Relaxed crystal structures

Li8Bi2PdO10 (C2/m), relaxed in r2SCAN:
{"group": "C2/m", "cell": {"a": 9.661, "b": 4.212, "c": 11.032, "beta": 105.59}, "sites": [["Li", "4i", 0.0832, 0, 0.6131], ["Li", "4i", 0.2485, 0, 0.907], ["Li", "4i", 0.3797, 0, 0.539], ["Li", "4i", 0.4513, 0, 0.1973], ["Bi", "4i", 0.1834, 0, 0.2805], ["Pd", "2a", 0, 0, 0], ["O", "4i", 0.0362, 0, 0.8299], ["O", "4i", 0.1293, 0, 0.4463], ["O", "4i", 0.2121, 0, 0.0917], ["O", "4i", 0.3258, 0, 0.7388], ["O", "4i", 0.4003, 0, 0.3592]]}

Li11BiO8 (P-3m1), relaxed in r2SCAN:
{"group": "P-3m1", "cell": {"a": 6.333, "c": 5.141}, "sites": [["Bi", "1a", 0, 0, 0], ["Li", "3e", 0.5, 0, 0], ["O", "6i", 0.1582, 0.8418, 0.239], ["O", "2d", "2/3", "1/3", 0.2697], ["Li", "6i", 0.1777, 0.8223, 0.6272], ["Li", "2d", "2/3", "1/3", 0.6756]]}

Li11BiO8 (Cm), no spin, relaxed in r2SCAN:
{"group": "Cm", "cell": {"a": 10.992, "b": 6.328, "c": 5.15, "beta": 90.16}, "sites": [["Li", "2a", 0, 0, 0], ["Li", "2a", 0.1522, 0, 0.3498], ["Li", "2a", 0.3062, 0, 0.655], ["Li", "2a", 0.6605, 0, 0.4023], ["Li", "2a", 0.8185, 0, 0.6993], ["Li", "4b", 0.0754, 0.2368, 0.6496], ["Li", "4b", 0.2385, 0.2633, 0.0385], ["Li", "4b", 0.3978, 0.2696, 0.396], ["Bi", "2a", 0.485, 0, 0.0245], ["O", "2a", 0.1493, 0, 0.7497], ["O", "2a", 0.3279, 0, 0.2638], ["O", "2a", 0.644, 0, 0.788], ["O", "2a", 0.8144, 0, 0.2973], ["O", "4b", 0.0649, 0.2627, 0.2628], ["O", "4b", 0.4074, 0.238, 0.7849]]}

Li11BiO8 (C2/m), relaxed in r2SCAN:
{"group": "C2/m", "cell": {"a": 10.275, "b": 6.396, "c": 5.476, "beta": 90.71}, "sites": [["Li", "2a", 0, 0, 0], ["Li", "4h", 0, 0.1945, 0.5], ["Li", "4i", 0.1712, 0, 0.6882], ["Li", "4i", 0.3224, 0, 0.3811], ["Li", "8j", 0.187, 0.2233, 0.1785], ["Bi", "2b", 0, 0.5, 0], ["O", "4i", 0.1296, 0, 0.3547], ["O", "4i", 0.3658, 0, 0.7098], ["O", "8j", 0.1169, 0.2643, 0.8359]]}

Li11BiO8 (C2/c), relaxed in r2SCAN:
{"group": "C2/c", "cell": {"a": 10.359, "b": 12.689, "c": 5.488, "beta": 89.67}, "sites": [["Bi", "4e", 0, 0.1879, 0.25], ["Li", "4e", 0, 0.4577, 0.25], ["Li", "4e", 0, 0.6548, 0.25], ["Li", "4e", 0, 0.9311, 0.25], ["O", "8f", 0.1239, 0.1815, 0.5563], ["O", "8f", 0.1267, 0.4412, 0.6065], ["O", "8f", 0.1241, 0.6967, 0.5995], ["O", "8f", 0.1183, 0.9277, 0.5754], ["Li", "8f", 0.1835, 0.1936, 0.8814], ["Li", "8f", 0.1656, 0.436, 0.9348], ["Li", "8f", 0.1797, 0.6756, 0.9489], ["Li", "8f", 0.1889, 0.9518, 0.9023]]}

Li11BiO8 (P-1), relaxed in r2SCAN:
{"group": "P-1", "cell": {"a": 5.578, "b": 6.099, "c": 6.331, "alpha": 97.02, "beta": 115.82, "gamma": 96.91}, "sites": [["Li", "1a", 0, 0, 0], ["Li", "2i", 0.1044, 0.8762, 0.6612], ["Li", "2i", 0.1224, 0.6373, 0.1469], ["Li", "2i", 0.1716, 0.4089, 0.689], ["Li", "2i", 0.3308, 0.3728, 0.3168], ["Li", "2i", 0.4248, 0.7968, 0.0221], ["Bi", "1f", 0.5, 0, 0.5], ["O", "2i", 0.0523, 0.6445, 0.8245], ["O", "2i", 0.0746, 0.8745, 0.3369], ["O", "2i", 0.437, 0.1103, 0.1851], ["O", "2i", 0.4764, 0.3225, 0.6617]]}
